Relaxed structures: amorphous SiO2/HfO2 with an oxide layer of 50% Ca and 50% Li

Each slab has the added oxide between SiO2 below and HfO2 above. Learned potentials melted, quenched and relaxed it. DFT then relaxed only its middle, for up to 12 steps.

A slab (Ca4Hf24Li4O102Si24), relaxed in r2SCAN:
158
Lattice="10.5 0 0 0 10.5 0 0 0 28" pbc="T T F"
O 2.121 7.28 5.239
O 0.8 4.905 5.255
O 3.674 9.359 5.544
O 4.831 1.484 5.648
O 0.813 2.128 5.6
O 10.127 7.461 5.61
O 3.021 3.514 5.715
Si 0.868 6.426 5.822
O 6.137 9.443 5.879
Si 1.425 3.586 6.003
O 0.05 10.174 6.013
Si 4.831 10.38 6.122
Si 3.241 7.932 6.21
Si 4.372 2.923 6.404
O 5.405 4.219 6.388
O 4.287 6.705 6.395
O 6.742 6.724 6.631
Si 9.913 8.779 6.563
Si 0.687 0.964 6.75
O 8.355 8.876 6.793
Si 6.857 8.357 6.875
Si 5.452 5.758 7.002
O 1.055 6.288 7.441
O 2.126 0.716 7.493
O 1.073 3.748 7.578
O 2.691 8.242 7.728
O 4.603 10.493 7.715
O 4.023 2.496 7.947
O 10.264 1.556 7.974
O 0.096 8.623 8.025
Si 3.498 0.993 8.345
Si 1.317 7.613 8.331
O 6.269 8.581 8.361
O 5.309 5.519 8.608
Si 0.381 2.865 8.733
O 9.535 3.387 9.463
O 3.378 0.818 9.915
O 1.418 2.621 9.901
O 1.384 7.228 9.902
Si 6.565 8.377 9.954
Si 4.939 6.107 10.075
O 7.619 7.089 10.139
O 3.444 5.659 10.417
O 5.127 7.7 10.375
O 6.97 9.702 10.823
Si 8.945 3.041 10.932
Si 2.042 6.213 10.993
O 8.004 1.736 11.104
O 5.932 5.368 11.141
O 8.232 4.438 11.244
O 1.163 4.879 11.244
Si 7.505 5.873 11.256
Si 1.28 3.278 11.39
Si 3.024 1.043 11.485
Si 7.705 0.281 11.897
O 1.896 0.088 12.03
O 2.612 2.6 11.985
O 10.268 2.856 11.965
Li 0.301 9.665 12.1
O 4.439 0.857 12.24
O 2.253 6.914 12.398
O 9.044 10.207 12.502
O 8.012 6.524 12.613
Li 5.045 4.823 12.806
O 6.722 0.696 13.202
Si 5.268 1.448 13.515
O 5.267 3.043 13.688
O 0.71 8.604 13.735
O 5.626 6.367 13.793
Si 1.891 7.534 13.866
Si 7.175 6.712 14.009
O 1.677 3.663 14.25
Ca 2.244 10.35 14.298
O 3.188 8.261 14.448
Ca 10.121 2.796 14.521
O 7.42 8.235 14.476
Li 3.508 2.919 14.602
Ca 9.337 9.333 14.646
O 4.423 0.814 14.818
O 1.323 6.257 14.793
Ca 5.318 8.784 14.81
Li 5.752 4.624 15.023
O 0.392 0.829 15.07
O 7.726 5.646 15.1
Si 2.13 4.872 15.169
O 3.72 5.055 15.37
O 9.224 2.225 16.72
O 1.662 4.6 16.721
O 5.782 7.432 16.725
O 2.455 2.094 16.752
O 9.425 7.488 16.756
O 2.381 10.07 16.817
O 5.935 10.117 16.827
O 5.923 2.143 16.851
O 9.226 10.182 16.875
O 5.903 4.914 16.951
O 9.398 4.946 16.955
Hf 0.637 0.906 17.059
Hf 4.171 0.96 17.116
Hf 4.218 6.226 17.147
Hf 7.673 6.159 17.068
O 2.366 7.163 17.054
Hf 7.598 1 17.312
Hf 0.501 6.284 17.295
Hf 2.311 3.47 18.366
Hf 5.867 3.533 18.398
Hf 9.354 3.563 18.388
Hf 2.376 8.756 18.397
Hf 5.872 8.788 18.381
Hf 9.336 8.818 18.388
O 0.583 2.401 18.516
O 7.6 7.679 18.527
O 4.111 2.415 18.595
O 7.619 2.406 18.734
O 3.966 4.938 18.713
O 0.56 7.698 18.73
O 4.169 7.687 18.662
O 7.622 4.94 18.817
O 0.591 10.186 18.777
O 4.122 10.219 18.786
O 0.601 4.957 18.898
O 7.582 10.21 18.88
O 2.341 3.805 20.497
O 5.839 3.807 20.499
O 9.34 3.801 20.501
O 2.341 9.053 20.513
O 5.839 9.054 20.513
O 9.34 9.05 20.512
O 2.341 1.079 20.7
O 5.844 1.079 20.703
O 9.341 1.074 20.705
O 2.34 6.331 20.698
O 5.846 6.331 20.703
O 9.343 6.329 20.699
Hf 0.591 5.216 20.983
Hf 4.092 5.219 20.983
Hf 7.593 5.217 20.986
Hf 0.592 10.465 20.996
Hf 4.091 10.466 20.996
Hf 7.59 10.464 20.998
Hf 2.342 2.555 22.082
Hf 5.842 2.555 22.084
Hf 9.342 2.55 22.085
Hf 2.342 7.798 22.092
Hf 5.843 7.8 22.094
Hf 9.343 7.797 22.092
O 0.592 1.407 22.515
O 4.092 1.408 22.513
O 7.592 1.406 22.518
O 0.594 3.845 22.454
O 4.088 3.847 22.454
O 7.587 3.844 22.456
O 0.591 6.651 22.514
O 4.091 6.652 22.512
O 7.597 6.651 22.517
O 0.592 9.092 22.468
O 4.09 9.092 22.468
O 7.587 9.091 22.47

A slab (Ca4Hf24Li4O102Si24), relaxed in r2SCAN:
158
Lattice="10.5 0 0 0 10.5 0 0 0 28" pbc="T T F"
O 8.537 1.519 5.245
O 7.318 6.586 5.347
O 7.627 9.33 5.281
O 8.149 4.062 5.52
O 9.685 7.836 5.477
O 0.241 3.421 5.588
O 1.026 5.926 5.751
Si 9.214 2.897 5.904
O 5.529 4.662 5.892
Si 8.112 7.9 5.911
Si 7.677 0.293 5.976
O 2.837 4.144 6.139
Si 7.079 5.138 6.082
Si 0.442 7.311 6.33
O 6.146 0.677 6.409
Si 1.261 4.443 6.389
O 1.574 8.473 6.596
Si 4.309 4.074 6.818
O 4.557 2.524 7.13
O 8.451 0.153 7.394
O 9.367 2.627 7.502
O 7.882 7.853 7.532
Si 5.653 1.527 7.729
O 7.405 5.312 7.673
O 10.353 6.924 7.781
O 3.285 7.091 7.893
O 0.984 4.418 8.009
Si 2.449 8.462 7.979
Si 8.473 1.536 8.262
O 7.002 2.208 8.332
O 4.376 4.827 8.252
O 3.362 9.729 8.327
Si 7.291 6.694 8.521
O 5.745 7.101 8.67
Si 4.351 6.326 8.828
O 5.442 0.476 8.909
Si 0.082 7.542 9.285
O 1.515 8.326 9.309
Si 0.484 4.642 9.555
Si 4.215 10.216 9.592
O 9.172 0.964 9.668
O 9.62 8.724 9.905
O 9.768 3.752 9.969
O 7.777 6.611 10.046
O 0.278 6.194 10.113
O 3.416 0.94 10.312
O 3.661 6.048 10.307
O 1.766 4.152 10.513
O 4.55 8.962 10.487
Si 9.634 10.2 10.588
Li 2.904 8.037 10.973
O 0.615 0.108 11.178
Si 3.152 4.73 11.198
O 4.075 3.364 11.26
Ca 0.143 2.482 11.413
Si 3.812 1.8 11.637
Si 7.24 6.603 11.621
O 8.7 10.309 11.921
O 5.782 6.192 12.08
O 7.358 8.173 12.169
O 8.389 5.724 12.327
O 2.336 1.611 12.438
O 2.69 9.331 12.396
Si 1.702 0.052 12.451
O 4.982 1.125 12.488
Ca 5.052 9.314 12.567
O 2.932 5.203 12.71
Si 8.304 9.171 13.016
O 10.246 3.386 13.35
Li 6.286 1.705 13.681
O 9.561 8.476 13.707
O 0.796 0.05 13.8
Hf 8.908 4.689 13.837
Ca 4.658 5.966 14.018
O 7.208 9.886 14.077
O 7.266 3.334 14.347
Ca 1.638 4.157 14.29
O 0.096 5.87 14.517
O 5.265 8.233 14.703
Hf 0.424 7.742 14.978
O 2.345 8.155 15.179
Si 0.765 0.545 15.341
Si 6.542 9.012 15.354
O 8.112 5.536 15.494
O 9.963 1.486 15.584
O 3.01 5.332 15.587
O 2.122 1.383 15.673
O 5.553 1.926 15.695
Si 6.52 3.261 15.786
O 7.825 8.33 16.049
O 0.24 9.69 16.194
O 5.484 4.394 16.254
Hf 3.708 8.608 16.544
O 5.73 9.814 16.558
Hf 3.898 1.617 16.884
O 10.207 7.162 16.94
O 7.65 3.209 17.038
O 10.413 3.822 16.966
Hf 9.063 5.396 17.113
O 4.828 6.99 17.077
Hf 9.267 2.057 17.269
Hf 3.877 5.126 17.274
O 3.296 10.379 17.416
Hf 9.094 9.054 17.498
O 8.201 0.395 17.741
O 2.942 3.151 17.736
O 2.479 8.112 18.045
O 7.634 5.732 18.358
O 2.243 5.453 18.483
Hf 6.289 10.353 18.55
O 5.154 1.524 18.626
Hf 1.153 3.725 18.606
Hf 6.173 7.043 18.621
Hf 1.01 7.073 18.658
O 7.557 8.613 18.691
Li 6.572 4.074 18.832
O 10.409 2.031 18.92
Li 2.236 9.956 18.965
O 5.075 5.34 19.074
O 10.301 5.311 19.057
O 10.333 8.743 19.059
O 5.05 8.844 19.067
O 1.048 0.062 20.705
O 6.294 0.071 20.681
O 1.049 3.555 20.703
O 6.296 3.56 20.683
O 1.047 7.06 20.706
O 6.294 7.064 20.685
O 3.765 0.063 20.884
O 9.021 0.06 20.889
O 3.767 3.562 20.887
O 9.021 3.557 20.891
O 3.765 7.064 20.883
O 9.022 7.061 20.893
Hf 4.884 1.813 21.165
Hf 10.139 1.809 21.185
Hf 4.883 5.313 21.166
Hf 10.136 5.308 21.188
Hf 4.882 8.815 21.164
Hf 10.137 8.811 21.188
Hf 2.304 0.061 22.286
Hf 7.545 0.062 22.27
Hf 2.303 3.559 22.285
Hf 7.544 3.558 22.271
Hf 2.304 7.061 22.286
Hf 7.545 7.061 22.272
O 6.252 1.817 22.642
O 6.251 5.315 22.639
O 6.252 8.82 22.635
O 1.008 1.813 22.662
O 3.453 1.81 22.703
O 8.694 1.808 22.704
O 1.007 5.31 22.662
O 3.451 5.313 22.701
O 8.691 5.308 22.703
O 1.008 8.812 22.663
O 3.452 8.811 22.702
O 8.692 8.812 22.705

A slab (Ca4Hf24Li4O102Si24), relaxed in r2SCAN:
158
Lattice="10.5 0 0 0 10.5 0 0 0 28" pbc="T T F"
O 0.289 7.352 5.327
O 8.168 8.371 5.326
O 7.539 0.433 5.486
O 8.546 5.795 5.535
O 2.95 8.216 5.532
O 5.524 9.154 5.457
O 7.878 3.098 5.861
Si 9.219 7.242 5.86
Si 7.068 9.426 5.928
O 3.415 0.221 6.188
O 10.325 4.081 6.232
Si 4.06 9.236 6.187
O 9.895 1.526 6.255
Si 1.636 7.568 6.254
Si 8.265 1.59 6.363
O 1.94 2.366 6.381
Si 8.732 4.411 6.354
Si 0.412 2.685 6.797
O 2.099 6.208 7.027
Si 2.875 1.327 7.232
O 1.203 8.597 7.444
O 9.375 7.399 7.478
O 7.112 9.356 7.56
O 4.313 8.902 7.738
O 7.849 1.303 7.942
O 4.19 2.051 7.878
O 8.316 4.594 7.898
Si 10.303 8.498 8.241
O 9.588 9.929 8.191
O 1.874 0.763 8.422
O 0.317 2.795 8.426
O 5.764 4.244 8.427
O 3.12 4.274 8.452
Si 2.657 5.803 8.501
Si 8.041 10.284 8.527
Si 4.426 3.384 8.78
O 3.954 6.67 8.957
Si 7.237 4.296 9.118
Si 4.272 8.229 9.212
Si 1.137 1.84 9.427
O 1.419 5.907 9.492
O 10.413 8.025 9.809
O 5.695 8.531 9.92
O 7.209 2.886 10.051
O 7.788 10.033 10.086
O 7.462 5.483 10.202
O 5.563 0.744 10.269
O 4.594 3.114 10.363
O 3.208 8.671 10.37
O 1.984 2.803 10.455
Si 0.559 6.706 10.569
O 0.318 1.171 10.675
Si 6.257 9.848 10.708
Si 5.855 2.249 10.855
O 9.916 5.752 11.129
Si 8.357 5.584 11.604
Li 8.967 8.729 11.594
Si 1.235 2.152 11.782
O 1.536 7.181 11.76
Ca 8.705 1.897 11.857
Si 2.835 8.148 11.884
O 6.32 9.586 12.247
Li 6.167 7.727 12.349
O 6.099 2.246 12.421
O 7.989 6.97 12.389
O 9.354 10.274 12.408
O 8.136 4.251 12.452
O 2.407 1.467 12.644
O 0.178 2.896 12.678
O 4.031 7.365 12.682
O 2.4 9.389 12.761
Si 2.439 0.225 13.683
Ca 6.112 4.186 13.87
Ca 6.193 0.481 14.005
O 8.346 1.561 14.088
O 6.075 7.483 14.206
Si 4.488 7.212 14.329
O 9.859 8.235 14.294
Hf 9.525 10.338 14.257
Ca 9.374 3.55 14.435
O 1.063 0.077 14.53
O 3.84 0.29 14.498
Hf 8.115 7.342 14.613
O 4.294 5.615 14.72
O 7.764 5.263 14.856
Li 1.208 8.495 14.93
O 7.72 9.474 15.134
O 3.732 8.266 15.276
O 5.869 3.709 16.32
O 8.743 6.813 16.512
Hf 3.785 10.137 16.507
O 5.796 0.606 16.598
O 2.566 1.17 16.614
O 9.125 1.256 16.651
O 9.351 4.037 16.724
Hf 4.223 5.115 16.78
O 2.354 5.923 16.798
O 5.85 6.329 16.823
Hf 7.567 4.984 16.918
O 1.844 9.125 16.933
Hf 7.761 10.324 17.016
O 9.691 9.335 17.143
Li 0.606 4.863 17.341
Si 0.609 9.739 17.835
O 3.954 3.442 17.972
O 4.168 8.653 17.971
Hf 5.756 2.196 18.075
Hf 9.313 2.525 18.138
Hf 2.282 7.325 18.218
O 7.412 8.706 18.187
Hf 2.39 2.178 18.262
O 0.728 3.237 18.264
O 7.434 3.427 18.335
Hf 9.303 7.511 18.297
Hf 5.776 7.561 18.365
O 0.673 0.666 18.6
O 0.449 6.195 18.629
O 4.129 0.907 18.703
O 7.468 0.939 18.702
O 4.07 6.158 18.698
O 7.645 6.152 18.734
O 0.617 8.581 18.958
O 2.313 2.01 20.359
O 5.81 2.007 20.358
O 9.313 2.005 20.357
O 2.306 7.258 20.353
O 5.812 7.256 20.355
O 9.315 7.255 20.355
O 2.311 4.732 20.549
O 5.813 4.73 20.549
O 9.312 4.727 20.545
O 2.313 9.984 20.55
O 5.812 9.98 20.547
O 9.312 9.98 20.546
Hf 0.563 0.6 20.84
Hf 4.063 0.601 20.841
Hf 7.563 0.598 20.84
Hf 0.561 5.85 20.837
Hf 4.062 5.848 20.837
Hf 7.564 5.847 20.838
Hf 2.311 3.265 21.942
Hf 5.812 3.263 21.941
Hf 9.312 3.263 21.94
Hf 2.31 8.512 21.938
Hf 5.811 8.513 21.937
Hf 9.312 8.512 21.938
O 0.562 1.972 22.313
O 4.063 1.973 22.314
O 7.561 1.971 22.309
O 0.561 7.221 22.311
O 4.058 7.223 22.305
O 7.564 7.221 22.307
O 0.56 4.414 22.367
O 4.061 4.415 22.367
O 7.563 4.413 22.368
O 0.561 9.663 22.367
O 4.062 9.663 22.367
O 7.561 9.662 22.366

A slab (Ca4Hf24Li4O102Si24), relaxed in r2SCAN:
158
Lattice="10.5 0 0 0 10.5 0 0 0 28" pbc="T T F"
O 8.62 4.161 5.181
O 0.747 5.16 5.339
O 5.714 4.137 5.373
O 2.702 7.331 5.466
O 5.277 7.773 5.652
O 3.892 2.138 5.801
O 7.341 6.293 5.79
Si 7.195 4.681 5.851
Si 10.064 4.243 6
O 3.81 9.864 5.978
O 3.202 4.806 6.089
Si 2.022 5.938 6.055
Si 4.367 3.67 6.223
Si 3.845 8.242 6.22
O 0.061 2.708 6.349
O 7.486 8.92 6.439
Si 6.628 7.547 6.506
O 9.301 0.423 6.619
Si 3.911 0.792 6.759
Si 8.727 9.537 7.27
O 7.202 4.192 7.389
O 1.394 6.51 7.438
O 9.757 8.275 7.352
Si 9.943 1.676 7.474
O 9.688 4.899 7.452
O 2.667 0.768 7.769
O 5.21 1.019 7.754
O 4.679 3.568 7.813
O 3.847 7.892 7.824
O 6.277 7.185 8.073
Si 0.535 7.675 8.159
Si 8.517 4.153 8.309
O 8.979 2.593 8.425
O 1.433 8.998 8.402
O 0.371 0.977 8.605
Si 5.148 2.332 8.741
O 8.257 10.079 8.72
Si 1.675 0.043 8.806
Si 4.896 7.31 8.931
O 6.462 2.671 9.644
O 0.116 7.024 9.586
O 8.402 4.79 9.773
O 4.047 1.987 9.915
O 4.428 6.083 9.869
O 5.065 8.575 9.967
O 2.186 0.148 10.314
O 0.344 3.505 10.33
Si 8.324 9.9 10.31
O 7.729 8.426 10.594
Si 9.506 4.083 10.857
O 7.422 0.575 10.953
Si 3.319 1.052 11.044
Li 1.992 3.568 10.956
Li 6.611 5.146 10.979
Si 0.55 6.493 11.047
Si 7.075 2.147 11.096
O 2.039 5.806 11.059
O 9.783 9.904 11.055
Si 3.629 6.124 11.355
O 8.445 2.985 11.471
Si 4.753 8.872 11.53
O 9.939 5.477 11.69
O 4.238 10.389 11.745
O 3.669 7.684 11.93
O 2.709 2.07 12.128
O 0.61 7.762 12.057
Si 7.408 7.901 12.1
O 7.201 6.346 12.201
O 4.282 5.018 12.258
O 6.163 2.451 12.361
Si 10.164 9.076 12.427
O 6.024 8.683 12.523
O 8.729 8.426 12.968
Li 7.696 2.773 13.503
Ca 4.357 3.101 13.452
O 0.556 9.857 13.481
O 9.172 3.812 13.936
Ca 8.932 6.051 13.919
Ca 1.411 1.354 13.984
Li 5.491 6.581 14.115
Ca 1.969 7.896 14.303
O 3.739 6.665 14.919
O 3.413 1.7 14.968
O 0.259 6.738 14.981
O 7.112 6.471 15.063
Si 9.205 3.242 15.413
O -0.001 2.243 15.618
O 7.836 2.348 15.627
O 9.249 4.489 16.522
O 2.014 7.875 16.683
O 5.507 0.009 16.788
Hf 3.715 1.15 16.815
Hf 3.715 6.58 16.832
O 5.378 7.881 16.81
O 1.898 10.477 16.765
O 1.964 5.283 16.927
O 5.415 5.281 16.934
Hf 0.349 6.674 16.915
Hf 6.997 6.723 16.946
O 8.936 7.492 17.031
O 8.987 0.212 17.134
Hf 7.082 1.25 17.224
Hf 0.39 1.222 17.376
O 5.175 2.456 17.375
O 2.296 2.362 17.639
O 7.429 2.839 18.423
Hf 5.593 4.061 18.45
Hf 2.035 9.121 18.413
Hf 8.96 9.078 18.436
Hf 5.394 9.171 18.423
O 10.488 2.817 18.52
Hf 1.825 4.077 18.475
Hf 8.969 4.125 18.513
O 0.285 8.086 18.54
O 3.68 7.933 18.63
O 7.149 8.144 18.618
O 3.698 0.048 18.823
O 7.27 5.37 18.808
O 7.102 0.125 18.936
O 3.706 4.904 18.902
O 0.145 5.375 18.858
O 0.313 0.034 18.986
O 1.952 4.134 20.575
O 5.451 4.139 20.572
O 8.959 4.134 20.574
O 1.956 9.383 20.582
O 5.455 9.388 20.58
O 8.964 9.383 20.583
O 1.951 1.411 20.777
O 5.453 1.413 20.772
O 8.956 1.41 20.776
O 1.954 6.662 20.775
O 5.455 6.666 20.767
O 8.956 6.663 20.772
Hf 0.205 0.298 21.068
Hf 3.702 0.3 21.065
Hf 7.203 0.301 21.064
Hf 0.205 5.549 21.06
Hf 3.705 5.551 21.056
Hf 7.204 5.553 21.055
Hf 1.952 2.889 22.162
Hf 5.452 2.889 22.156
Hf 8.954 2.886 22.16
Hf 1.955 8.134 22.167
Hf 5.457 8.136 22.162
Hf 8.958 8.133 22.166
O 0.203 4.183 22.536
O 3.702 4.184 22.531
O 7.201 4.183 22.526
O 0.208 9.43 22.545
O 3.704 9.432 22.538
O 7.206 9.431 22.536
O 0.202 1.741 22.59
O 3.703 1.743 22.587
O 7.201 1.743 22.585
O 0.204 6.988 22.588
O 3.709 6.989 22.584
O 7.205 6.989 22.583

A slab (Ca4Hf24Li4O102Si24), relaxed in r2SCAN:
158
Lattice="10.5 0 0 0 10.5 0 0 0 28" pbc="T T F"
O 6.755 5.609 5.404
O 3.919 6.022 5.395
O 9.316 6.219 5.412
O 10.026 8.776 5.411
O 8.464 3.611 5.579
O 1.366 6.71 5.577
O 8.96 0.891 5.793
Si 8.218 5.173 5.978
Si 10.4 7.28 5.979
O 2.693 2.35 6.091
O 5.055 3.831 6.146
Si 5.292 5.45 6.078
O 0.951 0.298 6.259
Si 9.948 10.167 6.261
Si 2.692 6.386 6.429
Si 8.991 2.382 6.498
O 4.995 1.237 6.786
Si 4.161 2.634 6.763
O 0.071 2.704 6.77
Si 1.38 1.749 6.857
O 3.12 7.67 7.323
O 5.401 6.365 7.445
O 5.299 9.043 7.397
O 2.547 5.173 7.522
O 8.339 5.241 7.597
O 10.437 7.407 7.61
O 9.418 9.768 7.759
Si 5.199 0.071 7.912
O 8.08 2.36 7.852
Si 4.609 7.704 7.98
O 3.86 3.095 8.285
O 1.715 1.569 8.42
O 6.625 0.3 8.62
Si 9.597 8.398 8.609
Si 3.162 4.442 8.85
O 3.906 0.121 8.89
O 8.208 7.57 8.879
Si 8.342 5.941 9.038
Si 7.704 1.422 9.11
Si 2.71 1.04 9.6
O 4.876 7.601 9.566
O 9.04 0.712 9.727
O 6.895 5.646 9.725
O 4.298 5.137 9.762
O 1.919 4.379 9.919
O 9.412 5.114 9.944
O 7.059 2.503 10.093
O 10.2 8.64 10.093
Si 5.462 6.154 10.254
O 1.426 0.486 10.49
O 3.538 1.991 10.603
Si 10.328 0.939 10.702
O 10.27 2.556 10.876
Si 9.58 4.019 11.16
Li 6.838 8.073 11.199
Si 1.823 4.759 11.512
Si 6.968 2.692 11.717
Si 9.803 8.866 11.717
O 5.59 6.648 11.752
O 5.469 3.378 11.944
O 2.2 6.294 11.867
Si 3.995 2.667 12.027
O 8.207 3.819 12.002
Li 3.938 7.352 11.958
O 10.058 10.49 12.002
O 0.277 4.66 12.065
O 8.336 8.425 12.106
O 2.811 3.78 12.321
O 7.146 1.322 12.433
O 0.409 8.079 12.594
O 3.873 1.634 13.214
Si 1.618 7.185 13.165
O 2.988 8.055 13.326
Ca 1.738 1.437 13.842
Ca 5.862 0.993 14.203
Ca 7.302 8.321 14.246
O 5.052 9.285 14.232
O 1.31 6.426 14.514
Li 6.24 4.837 14.586
Si 3.563 8.91 14.611
O 7.135 3.134 14.823
Ca 9.233 4.486 14.823
O 2.4 10.051 14.771
O 0.65 2.954 14.985
O 7.525 6.164 15.006
O 7.571 10.354 15.156
Li 8.962 1.069 15.314
O 3.287 8.094 16.036
O 0.062 0.668 16.388
O 2.874 4.747 16.451
O 5.507 1.282 16.569
O 2.627 1.455 16.621
O 5.624 4.844 16.564
O 0.294 5.051 16.56
Hf 1.778 6.53 16.592
O 8.334 8.244 16.612
Hf 6.738 3.018 16.732
Hf 1.599 3.215 16.706
O 5.901 8.239 16.709
O 0.658 8.272 16.655
Hf 1.726 10.037 16.738
Hf 7.106 6.485 16.944
Hf 7.108 9.991 17.031
O 8.199 4.424 17.1
O 8.107 1.596 17.216
Hf 4.205 1.348 18.12
Hf 4.277 4.808 18.107
O 3.206 6.624 18.136
Hf 4.46 8.254 18.105
Hf 9.709 8.256 18.116
O 3.253 9.939 18.08
Hf 9.749 1.074 18.177
Hf 9.73 4.96 18.24
O 0.232 3.002 18.387
O 3.143 3.118 18.389
O 8.519 6.572 18.438
O 8.552 9.939 18.469
O 5.691 3.043 18.592
O 0.568 6.543 18.59
O 5.724 6.488 18.623
O 0.597 10.015 18.63
O 5.712 10.053 18.626
O 4.592 1.273 20.27
O 9.842 1.278 20.268
O 4.596 4.774 20.271
O 9.845 4.78 20.269
O 4.598 8.279 20.273
O 9.849 8.272 20.271
O 1.867 1.273 20.464
O 7.116 1.275 20.467
O 1.87 4.774 20.466
O 7.12 4.775 20.465
O 1.875 8.273 20.464
O 7.123 8.272 20.466
Hf 0.753 3.024 20.751
Hf 6.002 3.025 20.754
Hf 0.755 6.525 20.755
Hf 6.006 6.524 20.755
Hf 0.755 10.022 20.751
Hf 6.003 10.023 20.755
Hf 3.338 1.272 21.853
Hf 8.587 1.274 21.852
Hf 3.338 4.771 21.854
Hf 8.59 4.774 21.854
Hf 3.341 8.273 21.856
Hf 8.592 8.273 21.855
O 4.629 3.023 22.223
O 9.88 3.026 22.22
O 4.633 6.521 22.224
O 9.883 6.524 22.226
O 4.633 10.025 22.228
O 9.882 10.026 22.219
O 2.189 3.021 22.28
O 7.439 3.026 22.282
O 2.192 6.524 22.284
O 7.443 6.523 22.283
O 2.191 10.022 22.28
O 7.441 10.022 22.281

A slab (Ca4Hf24Li4O102Si24), relaxed in r2SCAN:
158
Lattice="10.5 0 0 0 10.5 0 0 0 28" pbc="T T F"
O 10.09 9.16 5.192
O 9.346 1.275 5.276
O 10.116 6.56 5.261
O 9.196 4.045 5.407
O 2.081 8.043 5.501
Si 0.441 7.893 5.773
O 7.469 5.895 5.942
Si 9.2 10.285 5.967
Si 9.087 5.543 6.052
O 4.703 9.292 6.091
O 7.614 9.796 6.064
Si 9.341 2.633 6.196
O 4.55 5.86 6.248
O 5.853 1.203 6.258
Si 3.198 8.731 6.573
Si 6.062 10.117 6.603
O 5.995 3.833 6.719
Si 6.083 5.442 6.715
O 0.166 2.857 7.098
Si 6.465 2.39 7.201
O 8.076 2.392 7.176
O 2.293 9.936 7.167
Si 3.392 6.002 7.449
O 0.282 7.858 7.414
O 10.027 10.475 7.373
O 1.754 5.787 7.516
O 9.614 5.577 7.629
O 3.493 7.612 7.726
Si 1.002 10.329 8.067
O 6.267 6.156 8.158
Si 0.398 6.431 8.225
O 6.15 9.936 8.219
O 3.85 4.76 8.419
O 1.461 1.271 8.648
Si 0.568 2.601 8.64
O 6.029 2.026 8.718
O 1.422 3.816 9.228
Si 6.348 0.599 9.415
O 3.613 2.397 9.546
Si 3.005 3.884 9.474
Li 4.498 7.98 9.508
O 1.156 9.538 9.508
O 9.729 2.549 9.561
Si 6.659 5.798 9.782
O 0.532 6.46 9.776
O 7.826 0.642 10.073
O 8.156 5.633 10.16
O 5.813 4.447 10.308
O 5.114 0.404 10.482
O 5.923 7.058 10.603
Li 1.655 7.667 10.559
Si 9.042 1.589 10.726
Si 3.944 1.492 10.853
O 3.22 4.541 10.924
O 3.449 7.315 10.978
Si 1.192 10.332 10.981
O 10.3 0.617 11.117
Ca 9.98 4.906 11.137
O 2.564 0.725 11.265
Si 4.731 4.215 11.483
Si 4.77 6.978 11.801
O 8.55 2.497 11.921
O 4.595 2.615 11.923
O 1.219 9.057 11.935
Li 1.982 5.434 12.328
O 1.095 3.768 12.499
O 4.881 5.455 12.522
O 0.441 6.648 12.651
O 5.049 8.016 13.01
Si 1.018 8.043 13.2
Li 9.281 7.252 13.691
O 2.509 7.859 13.794
O 0.717 0.783 13.957
Ca 7.858 2.306 14.023
Hf 1.235 2.635 14.023
Si 3.955 8.515 14.117
O 3.996 10.139 14.159
O 10.465 8.618 14.272
O 7.971 6.844 14.815
O 8.343 0.38 14.936
O 10.207 3.141 15.111
O 7.501 4.182 15.318
Hf 10.089 10.342 15.331
O 2.794 2.592 15.411
O 5.716 2.075 15.598
O 4.311 7.891 15.564
Hf 4.063 0.895 15.693
Si 8.117 5.621 15.795
Ca 6.806 8.328 16.356
O 9.521 5.349 16.626
O 2.373 10.213 16.604
O 5.068 10.016 16.842
O 9.262 8.978 16.893
O 10.426 1.08 17.05
Hf 6.526 3.315 16.956
O 1.569 4.799 17
Hf 10.401 3.341 17.07
O 4.878 4.483 17.07
O 7.231 6.029 17.16
Hf 3.086 3.497 17.366
Hf 3.513 8.463 17.36
O 1.299 7.887 17.459
O 3.747 1.617 17.789
O 8.522 3.277 17.763
O 5.351 7.672 17.989
Si 10.324 8.424 17.959
O 1.459 2.544 18.24
Hf 1.689 0.577 18.301
O 6.489 1.812 18.26
Ca 8.522 0.711 18.468
Hf 8.582 5.356 18.608
Hf 5.032 5.855 18.632
Hf 1.372 6.034 18.59
O 3.193 6.854 18.595
Hf 5.283 0.347 18.688
O 9.903 7.065 18.767
O 0.093 9.701 18.991
O 3.338 9.785 19.041
O 3.33 4.479 19.123
O 10.398 4.525 19.073
O 6.725 4.629 19.136
O 6.868 9.758 19.11
O 1.578 0.482 20.744
O 5.09 0.477 20.749
O 8.589 0.482 20.746
O 1.573 5.73 20.742
O 5.089 5.727 20.743
O 8.577 5.733 20.744
O 1.578 3.206 20.935
O 5.081 3.201 20.933
O 8.579 3.206 20.937
O 1.584 8.457 20.931
O 5.086 8.454 20.936
O 8.585 8.455 20.942
Hf 3.33 4.32 21.223
Hf 6.83 4.324 21.227
Hf 10.328 4.325 21.226
Hf 3.335 9.573 21.228
Hf 6.837 9.572 21.231
Hf 10.334 9.577 21.228
Hf 1.579 1.74 22.327
Hf 5.082 1.739 22.328
Hf 8.582 1.739 22.328
Hf 1.581 6.99 22.322
Hf 5.083 6.987 22.325
Hf 8.583 6.987 22.329
O 3.332 0.448 22.695
O 6.838 0.449 22.7
O 10.335 0.449 22.702
O 3.331 5.697 22.687
O 6.832 5.697 22.701
O 10.328 5.699 22.697
O 3.33 2.889 22.753
O 6.827 2.89 22.757
O 10.329 2.891 22.755
O 3.332 8.137 22.753
O 6.832 8.139 22.758
O 10.337 8.14 22.755
